Relaxed structures: amorphous Ge22Sb16Te62

A learned potential made each cell by melting and quenching, and DFT then relaxed it at 0 K.

A cell of the glass, with its volume free (Ge22Sb16Te62), relaxed in r2SCAN+rVV10:
100
Lattice="14.9143 0 0 0 14.9143 0 0 0 14.9143" pbc="T T T"
Te 13.594 11.993 0.073
Ge 9.927 6.304 0.219
Te 4.805 2.375 0.28
Sb 0.518 7.045 0.289
Te 12.362 4.943 0.966
Sb 0.65 1.884 1.203
Ge 0.875 12.888 1.242
Ge 4.711 14.467 1.19
Ge 11.035 2.708 1.291
Te 8.874 10.557 1.439
Ge 7.019 2.335 1.675
Te 4.613 11.449 1.675
Te 4.697 7.15 1.915
Sb 12.197 14.073 1.927
Te 13.651 8.646 2.056
Ge 7.33 8.515 2.182
Ge 2.01 10.827 2.164
Te 7.338 14.712 2.393
Te 2.056 6.263 2.515
Sb 3.094 2.803 2.716
Te 9.698 7.375 2.753
Te 14.497 4.128 3.104
Te 14.839 14.564 3.097
Te 10.769 1.41 3.598
Te 6.67 4.109 3.614
Ge 7.693 11.872 3.555
Te 3.523 0.143 3.676
Sb 4.224 9.704 3.984
Ge 11.564 10.501 4.03
Te 9.23 4.897 4.13
Ge 0.304 8.834 4.287
Te 13.091 7.12 4.641
Ge 6.04 0.671 4.84
Te 6.987 9.476 4.77
Te 10.016 12.656 4.78
Te 14.021 11.256 5.114
Sb 12.334 3.397 5.153
Te 1.453 3.642 5.373
Te 3.485 11.917 5.675
Te 4.137 7.1 6.063
Te 14.321 1.611 6.235
Te 10.859 9.176 6.339
Te 6.098 13.307 6.307
Te 5.024 2.801 7.018
Te 13.661 5.625 7.047
Ge 1.554 7.054 6.958
Te 12.319 14.49 7.088
Te 8.401 0.136 7.162
Te 10.268 3.03 7.345
Ge 13.442 9.742 7.3
Ge 10.155 11.629 7.427
Te 1.941 14.818 7.673
Te 7.836 6.313 7.84
Sb 4.323 9.968 7.813
Ge 2.592 2.575 8.244
Te 1.55 9.527 8.278
Te 11.225 5.471 8.364
Te 7.741 10.465 8.45
Sb 5.07 5.806 8.576
Sb 6.223 0.942 8.825
Te 13.161 11.931 8.912
Sb 11.481 1.057 9.303
Te 1.913 5.53 9.294
Te 13.732 2.915 9.657
Ge 8.19 8.077 9.706
Te 4.375 12.164 9.838
Te 7.966 2.792 10.129
Te 10.744 8.824 10.058
Te 5.001 8.196 10.283
Te 9.955 13.145 10.418
Sb 2.108 14.513 10.432
Ge 7.201 12.357 10.473
Te 3.661 1.918 10.773
Sb 2.21 7.94 10.858
Te 13.675 10.295 11.206
Ge 0.055 1.177 11.264
Te 6.051 4.368 11.4
Te 13.868 6.511 11.65
Te 12.971 14.381 11.629
Ge 7.675 6.501 11.774
Te 9.962 5.15 11.943
Ge 11.419 7.316 12.062
Te 3.155 11.023 12.096
Ge 10.252 11.011 12.279
Sb 9.273 0.242 12.416
Sb 13.1 3.921 12.402
Te 7.474 10.499 12.403
Sb 0.192 12.41 12.466
Te 6.561 14.563 12.62
Te 0.86 3.129 12.99
Te 3.101 6.166 13.205
Sb 4.488 8.409 14.247
Te 7.174 6.962 14.301
Te 11.132 8.593 14.279
Ge 7.254 12.404 14.436
Te 9.889 13.124 14.371
Te 1.993 14.548 14.458
Te 1.673 9.588 14.67
Te 12.456 1.041 14.782
Te 8.791 3.026 14.834

A cell of the glass, with its volume free (Ge22Sb16Te62), relaxed in r2SCAN+rVV10:
100
Lattice="15.0992 0 0 0 15.0992 0 0 0 15.0992" pbc="T T T"
Te 14.171 5.373 0.028
Te 1.907 8.278 0.052
Sb 0.861 15.045 0.144
Te 6.713 2.957 0.163
Te 10.16 3.2 0.185
Ge 1.004 3.586 0.173
Sb 3.753 3.353 0.559
Te 13.567 9.772 0.643
Te 6.158 6.844 0.862
Te 12.468 13.958 1.108
Ge 6.913 9.322 1.245
Te 4.991 11.065 1.19
Te 10.45 6.883 1.259
Te 1.554 12.653 1.626
Sb 12.703 2.613 1.882
Sb 10.963 9.644 1.894
Te 0.585 1.827 2.234
Te 8.157 14.599 2.228
Ge 14.618 6.099 2.475
Ge 7.144 1.966 2.578
Sb 3.139 8.07 2.578
Ge 14.237 8.526 2.835
Sb 14.152 12.358 2.906
Ge 10.69 14.471 2.978
Te 1.986 5.516 3.139
Sb 7.88 6.536 3.218
Te 3.652 14.666 3.263
Te 8.039 9.848 3.583
Te 8.617 3.778 3.781
Te 12.945 4.642 3.864
Te 1.164 9.564 4.07
Te 11.545 1.473 4.201
Te 5.096 1.863 4.183
Te 12.181 8.913 4.343
Te 10.627 12.673 4.839
Te 5.451 6.61 4.949
Te 14.648 14.374 4.913
Te 4.235 10.856 5.208
Sb 8.022 13.554 5.636
Sb 2.269 13.884 5.663
Te 9.791 6.423 5.911
Sb 6.323 9.176 5.888
Te 2.357 1.472 6.601
Te 8.591 0.993 6.749
Sb 7.383 5.115 6.829
Te 14.362 11.141 6.814
Sb 14.447 2.306 6.863
Te 9.732 8.929 7.132
Te 0.673 4.805 7.218
Ge 11.157 0.525 7.532
Te 11.659 3.282 7.607
Ge 2.829 10.883 7.608
Te 1.924 8.1 7.725
Te 5.21 14.12 7.867
Te 8.454 12.009 7.998
Te 4.669 3.717 8.319
Te 12.749 7.315 8.414
Ge 14.669 9.093 8.429
Te 12.533 12.34 8.489
Ge 4.053 1.201 8.658
Te 6.417 7.09 8.739
Te 5.026 10.496 9.234
Te 8.752 3.932 9.316
Ge 14.321 5.433 9.275
Te 1.55 13.462 9.33
Ge 8.97 7.755 9.422
Te 14.653 1.378 9.545
Sb 7.873 14.394 9.522
Ge 13.008 3.379 9.88
Ge 2.876 7.138 10.083
Te 10.704 -0.001 10.238
Ge 14.502 12.468 10.268
Sb 6.267 4.603 10.562
Ge 4.603 12.925 10.596
Ge 10.369 5.856 10.75
Te 8.671 9.944 10.876
Te 14.875 9.917 10.906
Sb 11.563 9.957 10.885
Ge 3.532 9.378 11.102
Te 3.675 0.815 11.258
Te 0.603 6.302 11.347
Sb 2.159 3.506 11.395
Te 6.689 1.707 11.551
Ge 9.573 2.01 11.63
Te 7.04 12.98 11.909
Te 11.767 3.557 12.177
Te 13.772 13.472 12.539
Te 8.397 5.891 12.623
Te 2.725 11.495 12.594
Te 11.959 7.731 12.706
Te 5.418 8.536 12.759
Te 0.212 2.332 13.046
Te 11.521 11.863 13.017
Te 3.871 4.835 13.217
Ge 6.97 0.419 14.048
Ge 9.682 7.694 13.971
Te 9.832 0.747 14.069
Ge 3.815 9.851 14.308
Te 8.52 10.04 14.372
Te 3.657 0.629 14.814

A cell of the glass, with its volume free (Ge22Sb16Te62), relaxed in r2SCAN+rVV10:
100
Lattice="15.0817 0 0 0 15.0817 0 0 0 15.0817" pbc="T T T"
Te 8.774 8.899 0.339
Te 2.169 4.104 0.4
Te 1.922 8.37 0.426
Ge 13.842 2.545 0.473
Te 13.037 8.764 0.511
Sb 0.332 10.768 0.481
Te 8.245 4.795 1
Sb 10.206 14.444 0.98
Ge 10.84 10.619 1.137
Te 12.864 13.298 1.391
Ge 10.298 3.242 1.482
Te 8.453 12.347 1.866
Ge 6.202 7.257 2.023
Te 5.415 9.834 2.205
Te 4.922 2.382 2.295
Te 6.268 14.934 2.275
Te 11.996 4.788 2.606
Te 4.304 13.02 2.817
Te 9.646 1.236 3.027
Te 4.024 5.964 3.047
Te 13.85 2.629 3.094
Te 1.058 0.442 3.162
Te 0.29 6.687 3.166
Ge 2.496 8.298 3.361
Te 0.628 11.296 3.682
Ge 13.283 12.265 3.743
Sb 2.728 2.467 4.141
Te 8.113 7.796 4.119
Te 11.532 10.278 4.219
Sb 8.52 11.063 4.653
Te 6.926 3.692 4.767
Ge 14.223 8.401 4.803
Te 5.699 12.176 5.204
Te 9.516 13.7 5.192
Ge 6.808 14.648 5.266
Te 12.15 6.782 5.513
Ge 0.783 14.009 5.466
Te 13.173 14.112 5.531
Sb 5.126 6.165 5.779
Te 4.015 0.672 5.881
Ge 12.658 4.22 6.375
Te 2.963 8.18 6.402
Te 9.105 4.228 6.472
Ge 0.5 7.233 6.559
Sb 9.043 7.051 6.685
Te 0.229 4.622 6.769
Te 12.353 10.534 6.908
Ge 5.64 2.508 7.128
Te 3.71 4.361 7.363
Te 0.47 1.131 7.469
Te 8.754 10.433 7.666
Te 3.266 12.895 7.719
Te 11.013 1.153 7.867
Sb 6.047 9.589 7.913
Ge 11.879 7.989 7.972
Te 7.209 14.645 8.136
Sb 9.734 13.388 8.155
Te 6.813 6.903 8.484
Ge 13.362 0.392 8.887
Te 11.762 4.801 8.969
Te 14.497 8.024 8.958
Ge 2.272 14.95 9.01
Te 2.018 10.902 9.076
Te 13.373 12.951 9.454
Te 4.276 1.402 9.714
Sb 14.339 5.319 9.915
Te 7.529 2.938 10.06
Ge 5.561 14.16 10.31
Sb 10.264 2.023 10.551
Te 6.066 10.512 10.558
Te 13.521 1.64 11.159
Ge 3.517 10.862 11.193
Te 9.887 14.268 11.206
Sb 4.935 7.278 11.35
Te 3.784 4.703 11.421
Te 1.618 14.414 11.526
Te 11.343 8.351 11.607
Te 2.454 8.478 11.734
Sb 13.893 13.926 12.131
Ge 7.421 14.66 12.124
Te 8.998 5.593 12.16
Te 13.244 6.366 12.388
Te 14.84 10.877 12.52
Ge 3.996 12.999 12.536
Ge 7.402 3.569 12.598
Ge 8.558 10.31 12.988
Sb 1.882 2.31 13.244
Ge 12.574 9.887 13.292
Te 6.825 12.484 13.647
Te 4.422 1.279 13.735
Te 10.801 11.822 13.717
Sb 5.067 4.132 13.852
Te 8.113 1.412 13.97
Te 5.871 7.291 14.102
Te 11.502 2.175 14.452
Sb 10.089 6.446 14.617
Te 0.216 0.504 14.716
Te 14.716 4.889 14.715
Sb 4.27 9.765 14.715
Te 2.78 12.61 14.977

A cell of the glass, with its volume free (Ge22Sb16Te62), relaxed in r2SCAN+rVV10:
100
Lattice="14.9557 0 0 0 14.9557 0 0 0 14.9557" pbc="T T T"
Sb 14.744 10.619 0.131
Sb 0.561 0.55 0.219
Te 10.125 4.246 0.403
Te 13.49 2.509 0.733
Te 3.021 13.283 0.877
Te 4.336 10.286 0.988
Sb 2.418 7.364 1.055
Ge 5.473 14.091 1.149
Te 5.511 3.939 1.371
Ge 12.306 11.91 1.448
Te 9.865 0.505 1.73
Ge 8.024 5.523 1.702
Te 7.204 12.194 1.82
Te 2.521 1.82 1.962
Ge 0.63 3.86 2.366
Ge 11.337 5.313 2.475
Te 5.904 8.397 2.478
Te 9.989 7.549 2.664
Te 0.161 9.13 2.655
Te 13.874 13.728 2.794
Te 13.804 6.031 3.104
Te 5.769 0.765 3.232
Sb 12.525 1.356 3.248
Te 10.439 11.495 3.358
Te 8.443 2.513 3.453
Te 2.712 5.583 3.45
Te 1.907 11.152 3.478
Ge 9.63 13.934 3.946
Sb 1.488 0.111 4.389
Te 10.809 3.733 4.578
Te 5.257 12.21 4.579
Ge 5.661 9.537 4.827
Ge 7.23 14.067 4.827
Te 14.785 2.395 4.926
Ge 1.733 7.682 4.982
Ge 9.157 6.534 5.055
Te 6.072 4.538 5.325
Ge 12.862 12.645 5.255
Ge 13.321 5.174 5.667
Te 8.08 9.065 5.743
Te 11.231 0.055 5.767
Te 3.728 0.708 6.122
Te 13.916 9.871 6.131
Ge 8.135 2.996 6.249
Te 11.522 7.232 6.289
Sb 1.33 11.226 6.429
Te 3.999 8.3 6.539
Sb 2.648 3.886 6.551
Te 14.951 13.778 6.688
Te 0.643 6.13 6.982
Te 8.649 12.267 6.965
Te 7.054 0.55 7.089
Sb 6.212 6.216 7.627
Sb 10.793 10.497 7.557
Te 5.069 11.854 8.325
Te 1.118 2.402 8.484
Ge 2.781 0.389 8.597
Sb 9.621 14.303 8.645
Te 4.236 4.557 8.819
Te 12.375 3.949 8.864
Te 8.441 4.61 8.924
Te 8.628 8.967 8.917
Sb 10.755 6.496 9.106
Ge 2.584 7.381 9.122
Te 11.871 12.452 9.268
Te 1.416 9.857 9.619
Ge 3.893 10.361 10.125
Te 1.387 13.703 10.069
Te 13.155 8.64 10.303
Te 4.762 0.808 10.4
Ge 5.781 13.235 10.413
Te 4.821 7.97 10.639
Te 12.594 0.765 11.038
Sb 14.489 3.371 10.992
Te 8.296 13.219 11.01
Ge 11.035 3.035 11.082
Te 1.397 5.772 11.09
Te 9.076 9.324 11.695
Sb 7.605 5.619 11.774
Sb 12.041 10.693 11.979
Ge 2.859 14.711 12.181
Te 10.278 6.768 12.267
Te 4.306 11.949 12.278
Te 14.467 12.373 12.403
Te 4.528 4.397 12.553
Sb 14.43 7.238 12.673
Te 8.369 3.083 12.793
Te 12.563 4.539 12.855
Te 1.609 2.059 12.951
Te 1.627 9.067 13.425
Ge 13.33 14.622 13.424
Sb 5.977 9.797 13.582
Te 6.392 0.222 13.91
Ge 6.057 2.831 14.018
Te 8.178 11.436 14.297
Te 7.17 7.023 14.466
Te 12.464 9.057 14.473
Te 11.078 13.498 14.578
Ge 4.66 5.949 14.753
Te 0.883 5.306 14.896

A cell of the glass, with its volume free (Ge22Sb16Te62), relaxed in r2SCAN+rVV10:
100
Lattice="14.9723 0 0 0 14.9723 0 0 0 14.9723" pbc="T T T"
Ge 3.293 11.85 0.125
Te 1.833 14.337 0.06
Sb 13.841 7.017 0.475
Sb 5.94 0.715 0.64
Ge 14.585 13.067 0.595
Ge 10.122 4.74 0.718
Sb 7.767 8.682 1.181
Te 12.736 14.925 1.187
Te 12.021 10.543 1.416
Ge 10.547 12.918 1.351
Te 3.846 2.436 1.664
Te 8.696 0.711 1.783
Te 2.437 7.157 1.83
Te 12.385 3.454 2.033
Sb 14.937 10.89 2.146
Ge 4.071 9.175 2.297
Te 8.148 11.227 2.345
Te 5.189 13.557 2.298
Te 10.154 7.369 2.592
Sb 4.885 5.558 2.674
Sb 2.761 0.104 2.853
Te 13.014 5.881 3.009
Te 7.764 4.256 3.06
Te 2.839 11.172 3.332
Ge 10.469 10.214 3.731
Te 0.371 2.302 3.791
Te 5.94 8.043 3.798
Ge 9.336 2.23 3.874
Sb 13.158 0.382 3.977
Ge 8.559 6.419 4.519
Te 10.833 12.945 4.527
Te 14.939 13.244 4.556
Te 3.491 4.747 5.016
Te 12.951 9.377 5.164
Te 7.754 0.832 5.681
Te 2.454 7.186 5.725
Te 3.807 0.946 5.803
Te 10.771 5.593 5.986
Sb 8.092 12.71 5.951
Ge 13.065 11.924 6.157
Te 8.612 9.629 6.266
Sb 1.039 1.25 6.387
Sb 3.905 13.117 6.421
Te 13.865 4.536 6.628
Sb 10.25 1.493 6.8
Sb 11.197 8.754 7.383
Te 0.572 10.782 7.53
Te 1.465 3.79 7.731
Te 9.328 3.992 7.789
Te 6.104 6.142 7.931
Ge 3.877 7.49 7.901
Te 6.037 13.448 8.125
Ge 9.451 12.619 8.333
Te 4.439 10.019 8.377
Te 1.797 13.23 8.374
Te 13.946 7.607 8.57
Te 13.37 1.426 8.839
Te 11.726 11.316 8.833
Sb 7.208 8.767 8.922
Sb 12.627 5.096 9.159
Te 9.678 0.091 9.26
Te 6.575 2.336 9.508
Ge 3.975 3.173 9.772
Te 2.501 6.901 10.046
Te 3.326 0.489 10.148
Te 9.836 7.549 10.196
Ge 0.792 10.505 10.207
Te 8.114 11.461 10.347
Sb 0.592 2.281 10.498
Ge 3.135 9.549 10.847
Ge 5.096 5.693 10.859
Te 13.794 8.93 11.027
Ge 10.469 10.198 11.141
Sb 12.254 0.368 11.233
Te 7.636 4.244 11.293
Te 14.529 4.939 11.267
Te 0.12 12.862 11.255
Te 10.957 2.935 11.623
Te 6.009 8.16 11.676
Te 7.047 0.304 11.838
Te 3.281 2.89 12.407
Te 4.12 12.239 12.354
Ge 8.453 7.567 12.528
Ge 4.415 14.965 12.692
Te 14.499 1.129 12.916
Ge 6.566 11.2 12.945
Ge 13.127 3.711 13.288
Te 13.389 11.931 13.377
Te 10.748 13.102 13.382
Ge 7.214 2.682 13.483
Te 4.361 5.17 13.632
Te 11.684 6.177 13.859
Te 9.399 9.574 13.879
Ge 2.236 6.896 14.028
Te 7.684 13.445 14.038
Te 9.863 2.167 14.265
Te 7.835 5.731 14.331
Te 1.163 10.096 14.611
Te 0.587 4.843 14.929
Te 5.107 9.507 14.875

A cell of the glass, with its volume free (Ge22Sb16Te62), relaxed in r2SCAN+rVV10:
100
Lattice="14.8862 0 0 0 14.8862 0 0 0 14.8862" pbc="T T T"
Te 13.258 4.961 0.117
Te 6.052 8.171 0.156
Te 14.466 0.371 0.349
Ge 2.078 1.234 0.491
Te 0.341 6.858 0.516
Te 11.138 7.473 0.502
Te 0.29 11.004 0.598
Te 7.846 13.129 0.834
Sb 8.795 0.887 1.087
Sb 3.392 8.447 1.12
Te 9.592 9.748 1.066
Te 2.278 3.559 1.651
Te 3.576 14.465 1.931
Sb 12.399 2.404 1.967
Sb 13.118 12.872 2.066
Te 4.249 10.845 2.521
Ge 5.01 2.054 2.585
Ge 13.712 8.816 2.686
Ge 1.653 11.288 2.847
Te 5.943 5.003 2.867
Ge 10.918 6.387 2.888
Te 10.084 3.904 3.058
Te 11.139 14.867 3.1
Ge 4.041 6.894 3.242
Ge 6.348 13.394 3.16
Te 7.26 0.968 3.977
Te 9.01 7.887 3.989
Te 0.631 13.465 3.994
Te 14.211 2.869 4.072
Te 1.096 9.095 4.137
Te 12.135 10.815 4.069
Te 13.138 6.689 4.229
Te 7.83 11.478 4.44
Te 2.238 5.713 4.633
Te 5.246 8.644 4.781
Te 3.275 2.01 4.901
Sb 8.112 5.364 5.317
Sb 13.189 0.716 5.642
Te 4.102 13.025 5.717
Ge 4.415 4.385 5.848
Ge 11.951 4.375 5.957
Ge 10.971 8.325 5.972
Sb 14.24 11.433 6.007
Ge 10.051 12.484 6.125
Sb 5.382 0.785 6.339
Ge 6.399 12.111 6.557
Te 6.07 6.785 6.727
Ge 3.31 10.172 6.959
Te 11.099 2.007 7.068
Te 6.878 3.246 7.199
Te 10.069 6.009 7.348
Te 0.543 1.118 7.412
Te 9.582 10.197 7.587
Te 7.992 13.945 7.584
Te 14.053 5.107 7.702
Te 12.667 13.108 7.686
Te 2.412 7.576 7.889
Te 13.562 9.107 7.944
Te 3.005 4.246 8.213
Te 5.793 10.165 8.208
Te 1.823 11.974 8.556
Te 3.757 1.579 8.91
Sb 13.705 2.583 9.116
Ge 11.642 11.035 9.28
Sb 12.372 6.608 9.568
Ge 6.32 2.104 9.73
Ge 4.694 6.071 9.715
Ge 0.402 10.152 9.711
Te 9.27 3.207 10.161
Ge 7.839 12.446 10.192
Ge 1.489 8.019 10.293
Te 4.229 13.392 10.329
Te 10.323 13.444 10.426
Te 7.564 7.189 10.487
Te 13.667 0.114 11.247
Te 0.782 3.306 11.154
Sb 4.611 10.632 11.166
Te 11.508 4.371 11.391
Te 10.662 8.915 11.373
Te 5.285 3.926 11.52
Te 13.889 11.481 11.479
Te 6.573 14.501 11.493
Ge 7.765 4.83 11.603
Te 14.322 6.961 11.628
Te 3.432 7.438 11.906
Te 7.147 10.814 12.466
Ge 11.674 13.853 12.709
Ge 8.36 8.338 12.838
Te 2.915 0.662 12.941
Sb 13.598 2.409 12.904
Sb 12.754 9.441 13.173
Sb 1.189 13.006 13.42
Te 10.485 1.188 13.633
Te 3.45 11.269 13.704
Te 8.612 5.008 14.074
Te 2.482 5.374 14.328
Sb 5.177 14.151 14.322
Te 11.243 11.742 14.57
Te 6.306 1.891 14.684
Sb 5.871 5.349 14.825
